Relaxed structures: In(101) on Mo2C(101) (ζ-Fe2N structure)

The metal film is strained to fit the substrate, and the learned potential PET-MAD placed it. DFT then relaxed the substrate's upper half and the film's two nearest planes, with the rest of the film rigid.

The strained film alone (36 In atoms), relaxed in r2SCAN+rVV10:
36
Lattice="-7.0197 6.0399 0 -7.0197 -6.0399 0 0 0 30.5631" pbc="T T F"
In -3.079 -2.138 16.936
In -6.698 -1.192 16.88
In -9.643 0.276 16.896
In -5.459 -4.103 16.997
In -9.148 -3.108 16.994
In -12.069 -1.624 17.049
In -0.853 -0.039 16.973
In -4.387 0.833 17.015
In -7.313 2.326 17.045
In -6.982 -2.942 19.587
In -10.036 -1.588 19.629
In -4.521 -1.086 19.577
In -12.863 0.111 19.613
In -7.599 0.281 19.575
In -2.298 1.082 19.596
In -10.37 1.885 19.551
In -5.338 2.386 19.646
In -8.132 4.065 19.612
In -7.47 -4.55 22.251
In -5.13 -2.536 22.251
In -8.25 -1.194 22.251
In -2.791 -0.523 22.251
In -11.37 0.148 22.251
In -5.91 0.819 22.251
In -9.03 2.161 22.251
In -3.571 2.832 22.251
In -6.69 4.175 22.251
In -5.524 -4.478 24.95
In -8.644 -3.136 24.95
In -3.184 -2.465 24.95
In -11.764 -1.794 24.95
In -6.304 -1.123 24.95
In -0.844 -0.452 24.95
In -9.424 0.219 24.95
In -3.964 0.891 24.95
In -7.084 2.233 24.95

The substrate's slab alone (24 C and 48 Mo atoms), relaxed in r2SCAN+rVV10:
72
Lattice="-7.0197 6.0399 0 -7.0197 -6.0399 0 0 0 30.5631" pbc="T T F"
C -4.729 -3.767 5.515
Mo -6.095 -2.262 5.5
C -11.745 -0.741 5.513
C -4.725 -0.741 5.513
C -4.729 2.273 5.515
Mo -6.095 3.778 5.5
Mo -6.236 -5.281 5.655
C -8.303 0.702 5.688
C -1.283 0.702 5.688
Mo -6.236 0.759 5.655
Mo -10.371 0.756 6.053
Mo -3.352 0.756 6.053
Mo -10.419 -2.264 6.266
Mo -3.399 -2.264 6.266
Mo -8.244 -3.729 7.119
Mo -8.244 2.311 7.119
Mo -8.212 -0.7 7.238
Mo -1.192 -0.7 7.238
C -6.771 -2.256 7.381
C -6.771 3.784 7.381
Mo -5.309 -3.798 7.677
Mo -12.323 -0.73 7.677
Mo -5.303 -0.73 7.677
Mo -5.309 2.242 7.677
Mo -10.127 -2.227 8.815
Mo -3.107 -2.227 8.815
Mo -10.096 0.716 8.804
Mo -3.076 0.716 8.804
C -8.659 -3.759 9.147
C -12.168 0.739 9.147
C -5.149 0.739 9.147
C -8.659 2.281 9.147
Mo -7.227 -5.304 9.407
Mo -7.194 -2.284 9.443
Mo -7.227 0.736 9.407
Mo -7.194 3.756 9.443
Mo -5.028 -3.744 10.593
Mo -11.993 -0.715 10.616
Mo -4.974 -0.715 10.616
Mo -5.028 2.296 10.593
C -10.594 -2.265 10.936
C -3.574 -2.265 10.936
C -7.062 -0.759 10.872
C -7.062 5.281 10.872
Mo -9.135 -0.744 11.14
Mo -2.115 -0.744 11.14
Mo -9.164 -3.787 11.164
Mo -9.164 2.252 11.164
Mo -6.923 -5.348 12.392
Mo -6.957 -2.242 12.398
Mo -6.923 0.692 12.392
Mo -6.957 3.798 12.398
C -5.508 -3.776 12.639
C -8.997 0.716 12.646
C -1.978 0.716 12.646
C -5.508 2.264 12.639
Mo -11.057 0.74 12.882
Mo -4.037 0.741 12.882
Mo -11.03 -2.328 12.982
Mo -4.011 -2.328 12.982
Mo -8.762 -3.594 13.834
Mo -8.762 2.446 13.834
Mo -8.945 -0.841 14.03
Mo -1.925 -0.841 14.03
Mo -12.95 -0.708 14.384
C -10.927 -0.714 14.414
Mo -5.93 -0.707 14.384
C -3.908 -0.714 14.414
Mo -6.164 -3.776 14.516
Mo -6.164 2.264 14.516
C -7.425 -2.161 14.706
C -7.425 3.879 14.706

The strained film alone (36 In atoms), relaxed in r2SCAN+rVV10:
36
Lattice="-7.0197 6.0399 0 -7.0197 -6.0399 0 0 0 30.5631" pbc="T T F"
In -6.654 -3.866 16.911
In -9.774 -2.524 16.911
In -4.314 -1.853 16.911
In -7.434 -0.511 16.911
In -1.974 0.161 16.911
In -10.554 0.832 16.911
In -5.094 1.503 16.911
In -8.214 2.845 16.911
In -5.874 4.858 16.911
In -6.949 -5.905 19.565
In -4.609 -3.892 19.565
In -7.729 -2.55 19.565
In -2.269 -1.878 19.565
In -10.848 -1.207 19.565
In -5.389 -0.536 19.565
In -8.508 0.806 19.565
In -3.049 1.477 19.565
In -6.169 2.819 19.565
In -8.194 -4.426 22.171
In -5.854 -2.412 22.171
In -8.974 -1.07 22.171
In -3.514 -0.399 22.171
In -12.094 0.272 22.171
In -6.634 0.943 22.171
In -9.754 2.285 22.171
In -4.294 2.956 22.171
In -7.414 4.299 22.171
In -6.248 -4.354 24.87
In -9.368 -3.012 24.87
In -3.908 -2.341 24.87
In -7.028 -0.999 24.87
In -1.568 -0.328 24.87
In -10.148 0.344 24.87
In -4.688 1.015 24.87
In -7.808 2.357 24.87
In -5.468 4.37 24.87
